Relaxed structures from a DFT study of the aqueous equilibrium [Mn(NH3)5(H2O)]²⁺ + NH3 ⇌ [Mn(NH3)6]²⁺ + H2O

They can include metastable forms and fragments. Learned potentials proposed many of the starting structures.

A dissolved species (18 H, 1 Mn and 6 N atoms, charge +2, sextet), relaxed in B3LYP-D4 in a continuum of water:
25
pbc="F F F"
Mn -0.001 0.001 0.001
N 1.085 1.48 -1.394
H 2.006 1.742 -1.035
H 0.569 2.353 -1.526
H 1.241 1.094 -2.329
N 1.956 -1.213 0.096
H 2.681 -0.744 0.645
H 2.357 -1.371 -0.831
H 1.83 -2.137 0.517
N 0.597 1.272 1.826
H -0.173 1.378 2.491
H 0.887 2.219 1.57
H 1.376 0.866 2.352
N -0.991 -1.49 1.454
H -1.155 -2.405 1.028
H -0.419 -1.657 2.285
H -1.9 -1.164 1.793
N -1.934 1.237 -0.21
H -1.865 2.155 0.236
H -2.746 0.775 0.208
H -2.176 1.41 -1.189
N -0.713 -1.287 -1.772
H -1.707 -1.522 -1.704
H -0.591 -0.82 -2.675
H -0.212 -2.176 -1.84

A dissolved species (18 H, 1 Mn and 6 N atoms, charge +2, sextet), relaxed in B3LYP-D4 in a continuum of water:
25
pbc="F F F"
Mn -0.002 -0.001 0.004
N 0.507 2.232 0.266
H 0.52 2.527 1.246
H -0.166 2.841 -0.207
H 1.425 2.469 -0.117
N 0.034 0.327 -2.277
H -0.778 0.852 -2.612
H 0.046 -0.55 -2.804
H 0.859 0.853 -2.576
N 0.052 -0.257 2.293
H -0.712 0.236 2.763
H 0.919 0.104 2.699
H -0.016 -1.235 2.583
N -0.57 -2.221 -0.247
H -1.307 -2.505 0.404
H -0.919 -2.433 -1.185
H 0.217 -2.854 -0.083
N -2.251 0.498 0.046
H -2.447 1.453 -0.263
H -2.796 -0.119 -0.562
H -2.658 0.41 0.981
N 2.228 -0.581 -0.078
H 2.851 0.218 0.06
H 2.491 -0.998 -0.975
H 2.475 -1.266 0.641

A dissolved species with 12 outer waters (42 H, 1 Mn, 6 N and 12 O atoms, charge +2, sextet), relaxed in B3LYP-D4 in a continuum of water:
61
pbc="F F F"
Mn 0.015 -0.384 -2.305
N 0.039 1.878 -2.728
H 0.923 2.319 -2.467
H -0.691 2.331 -2.167
H -0.135 2.13 -3.704
N 0.157 -0.86 -4.554
H 0.857 -1.581 -4.749
H 0.416 -0.048 -5.12
H -0.726 -1.207 -4.936
N -0.07 0.093 -0.081
H -0.89 0.648 0.157
H 0.739 0.631 0.221
H -0.101 -0.733 0.512
N -0.069 -2.638 -1.843
H -0.971 -2.926 -1.459
H 0.116 -3.245 -2.644
H 0.637 -2.852 -1.13
N -2.295 -0.361 -2.302
H -2.732 -0.838 -3.093
H -2.613 -0.837 -1.451
H -2.689 0.581 -2.276
N 2.312 -0.395 -2.067
H 2.601 0.403 -1.494
H 2.85 -0.353 -2.935
H 2.62 -1.234 -1.569
O 0.403 3.222 0.871
H 0.009 2.728 1.629
H 0.528 4.146 1.19
O 2.709 1.937 0.111
H 1.928 2.475 0.399
H 3.483 2.487 0.304
O -0.43 -2.607 1.774
H 0.4 -2.792 1.273
H -0.635 -3.428 2.282
O -0.883 1.716 2.82
H -1.074 2.141 3.669
H -0.37 0.897 3.04
O 1.994 -2.722 0.431
H 2.607 -3.424 0.694
H 2.371 -1.887 0.814
O 2.857 -0.428 1.642
H 2.099 -0.374 2.266
H 2.822 0.404 1.118
O 0.56 -0.546 3.262
H 0.687 -0.808 4.186
H 0.146 -1.328 2.812
O -2.745 -1.683 0.525
H -1.938 -2.062 0.948
H -3.476 -2.24 0.829
O -1.098 -4.84 3.244
H -0.338 -5.275 3.663
H -1.505 -5.536 2.704
O -2.003 3.011 -0.62
H -2.447 2.309 -0.095
H -1.157 3.154 -0.141
O 0.744 5.834 1.747
H 0.174 6.455 1.267
H 1.643 6.169 1.603
O -3.048 1.048 1.15
H -2.353 1.237 1.819
H -2.963 0.087 0.956
